Relaxed structures: F-43m CdTe(110) on P4/nmm BiOCl(001)

3 cells of CdTe(110) on 6 of BiOCl(001), with [1-1-2] along [100]; the film is strained by +3.3% and −2.6% in the plane and +0.0% along its normal. The learned potential PET-MAD placed the film on the substrate, for up to three pairs of terminations. DFT then relaxed up to 6 Å on each side of the interface, with the rest of the substrate held and the rest of the film rigid, and the same atoms of each slab alone.

The interface (36 Bi, 30 Cd, 36 Cl, 36 O and 30 Te atoms), relaxed in r2SCAN+rVV10:
168
Lattice="7.7858 0 0 0 11.6787 0 0 0 57.6" pbc="T T F"
Cl 1.946 0.004 6.826
Cl 5.839 0.004 6.826
Cl 1.946 3.897 6.826
Cl 5.839 3.897 6.826
Cl 1.946 7.79 6.826
Cl 5.839 7.79 6.826
Bi 3.888 1.946 8.202
Bi 7.781 1.946 8.202
Bi 3.888 5.839 8.202
Bi 7.781 5.839 8.202
Bi 3.888 9.732 8.202
Bi 7.781 9.732 8.202
O 3.892 0.004 9.456
O 7.785 0.004 9.456
O 1.945 1.949 9.454
O 5.838 1.949 9.454
O 3.892 3.897 9.456
O 7.785 3.897 9.456
O 1.945 5.842 9.454
O 5.838 5.842 9.454
O 3.892 7.79 9.456
O 7.785 7.79 9.456
O 1.945 9.735 9.454
O 5.838 9.735 9.454
Bi 1.944 0.005 10.704
Bi 5.837 0.005 10.704
Bi 1.944 3.898 10.704
Bi 5.837 3.898 10.704
Bi 1.944 7.79 10.704
Bi 5.837 7.79 10.704
Cl 0 1.946 12.044
Cl 3.893 1.946 12.044
Cl 0 5.839 12.044
Cl 3.893 5.839 12.044
Cl 0 9.732 12.044
Cl 3.893 9.732 12.044
Cl 1.946 0 14.219
Cl 5.839 0 14.219
Cl 1.946 3.893 14.219
Cl 5.839 3.893 14.219
Cl 1.946 7.786 14.219
Cl 5.839 7.786 14.219
Bi 0 1.946 15.549
Bi 3.893 1.946 15.549
Bi 0 5.839 15.549
Bi 3.893 5.839 15.549
Bi 0 9.732 15.549
Bi 3.893 9.732 15.549
O 0 0 16.807
O 3.893 0 16.807
O 1.946 1.946 16.807
O 5.839 1.946 16.807
O 0 3.893 16.807
O 3.893 3.893 16.807
O 1.946 5.839 16.807
O 5.839 5.839 16.807
O 0 7.786 16.807
O 3.893 7.786 16.807
O 1.946 9.732 16.807
O 5.839 9.732 16.807
Bi 1.946 0 18.065
Bi 5.839 0 18.065
Bi 1.946 3.893 18.065
Bi 5.839 3.893 18.065
Bi 1.946 7.786 18.065
Bi 5.839 7.786 18.065
Cl 0 1.946 19.396
Cl 3.893 1.946 19.396
Cl 0 5.839 19.396
Cl 3.893 5.839 19.396
Cl 0 9.732 19.396
Cl 3.893 9.732 19.396
Cl 1.946 0 21.57
Cl 5.839 0 21.57
Cl 1.946 3.893 21.57
Cl 5.839 3.893 21.57
Cl 1.946 7.786 21.57
Cl 5.839 7.786 21.57
Bi 3.895 1.948 22.906
Bi 7.783 1.946 22.896
Bi 3.895 5.83 22.897
Bi 7.781 5.846 22.905
Bi 0.005 9.726 22.902
Bi 3.886 9.741 22.901
O 0 0.003 24.156
O 1.942 1.943 24.152
O 5.844 1.948 24.153
O 3.888 3.899 24.152
O 7.785 3.886 24.151
O 1.947 5.844 24.154
O 5.833 5.838 24.154
O 3.89 7.782 24.157
O 7.785 7.789 24.156
O 1.947 9.73 24.16
O 5.84 9.732 24.151
O 3.892 11.676 24.152
Bi 1.941 0.009 25.414
Bi 1.937 3.891 25.392
Bi 5.844 3.893 25.419
Bi 1.957 7.781 25.405
Bi 5.824 7.79 25.397
Bi 5.845 11.677 25.395
Cl 3.882 1.966 26.73
Cl 7.771 5.768 26.729
Cl 0.019 1.935 26.791
Cl 3.876 5.881 26.793
Cl 3.926 9.668 26.755
Cl 7.768 9.815 26.759
Te 5.451 3.854 29.635
Te 0.259 7.761 29.719
Te 2.749 11.672 29.661
Cd 3.053 2.654 30.363
Cd 5.65 6.514 30.37
Cd 0.39 10.429 30.414
Cd 3.904 10.739 32.039
Cd 6.548 2.964 32.056
Cd 1.372 6.836 32.098
Te 6.533 0.103 32.189
Te 1.401 3.98 32.165
Te 4.001 7.873 32.153
Te 2.713 0.059 34.435
Cd 2.687 2.915 34.437
Te 5.308 3.952 34.435
Cd 5.282 6.808 34.437
Te 0.118 7.845 34.435
Cd 0.091 10.7 34.437
Te 6.606 0.059 36.744
Cd 6.58 2.915 36.745
Te 1.415 3.952 36.744
Cd 1.389 6.808 36.745
Te 4.011 7.845 36.744
Cd 3.984 10.7 36.745
Te 2.713 0.059 39.052
Cd 2.687 2.915 39.054
Te 5.308 3.952 39.052
Cd 5.282 6.808 39.054
Te 0.118 7.845 39.052
Cd 0.091 10.7 39.054
Te 6.606 0.059 41.36
Cd 6.58 2.915 41.362
Te 1.415 3.952 41.36
Cd 1.389 6.808 41.362
Te 4.011 7.845 41.36
Cd 3.984 10.7 41.362
Te 2.713 0.059 43.669
Cd 2.687 2.915 43.67
Te 5.308 3.952 43.669
Cd 5.282 6.808 43.67
Te 0.118 7.845 43.669
Cd 0.091 10.7 43.67
Te 6.606 0.059 45.977
Cd 6.58 2.915 45.979
Te 1.415 3.952 45.977
Cd 1.389 6.808 45.979
Te 4.011 7.845 45.977
Cd 3.984 10.7 45.979
Te 2.679 0.099 48.241
Te 5.275 3.992 48.241
Te 0.084 7.885 48.241
Cd 2.646 2.967 48.364
Cd 5.241 6.86 48.364
Cd 0.05 10.753 48.364
Cd 6.941 2.602 49.981
Cd 1.751 6.495 49.981
Cd 4.346 10.388 49.981
Te 1.518 3.846 50.78
Te 4.114 7.739 50.78
Te 6.709 11.632 50.78

The strained slab of F-43m CdTe(110) alone (30 Cd and 30 Te atoms), relaxed in r2SCAN+rVV10:
60
Lattice="7.7858 0 0 0 11.6787 0 0 0 34.56" pbc="T T F"
Te 5.415 3.845 6.708
Te 0.225 7.738 6.708
Te 2.818 11.632 6.707
Cd 3.052 2.603 7.507
Cd 5.647 6.494 7.507
Cd 0.456 10.388 7.507
Cd 6.543 2.965 9.123
Cd 1.352 6.858 9.123
Cd 3.946 10.752 9.122
Te 6.575 0.099 9.248
Te 1.385 3.992 9.248
Te 3.981 7.885 9.247
Te 2.716 0.06 11.508
Cd 2.689 2.916 11.51
Te 5.311 3.953 11.508
Cd 5.284 6.808 11.51
Te 0.12 7.846 11.508
Cd 0.094 10.701 11.51
Te 6.609 0.06 13.816
Cd 6.582 2.916 13.818
Te 1.418 3.953 13.816
Cd 1.392 6.808 13.818
Te 4.013 7.846 13.816
Cd 3.987 10.701 13.818
Te 2.716 0.06 16.125
Cd 2.689 2.916 16.127
Te 5.311 3.953 16.125
Cd 5.284 6.808 16.127
Te 0.12 7.846 16.125
Cd 0.094 10.701 16.127
Te 6.609 0.06 18.433
Cd 6.582 2.916 18.435
Te 1.418 3.953 18.433
Cd 1.392 6.808 18.435
Te 4.013 7.846 18.433
Cd 3.987 10.701 18.435
Te 2.716 0.06 20.741
Cd 2.689 2.916 20.743
Te 5.311 3.953 20.741
Cd 5.284 6.808 20.743
Te 0.12 7.846 20.741
Cd 0.094 10.701 20.743
Te 6.609 0.06 23.05
Te 1.418 3.953 23.05
Te 4.013 7.846 23.05
Cd 6.582 2.916 23.051
Cd 1.392 6.808 23.051
Cd 3.987 10.701 23.051
Te 2.682 0.1 25.314
Te 5.277 3.993 25.314
Te 0.087 7.886 25.314
Cd 2.648 2.968 25.437
Cd 5.243 6.861 25.437
Cd 0.053 10.754 25.437
Cd 6.944 2.603 27.054
Cd 1.753 6.496 27.054
Cd 4.348 10.389 27.054
Te 1.521 3.847 27.853
Te 4.116 7.74 27.853
Te 6.711 11.633 27.853
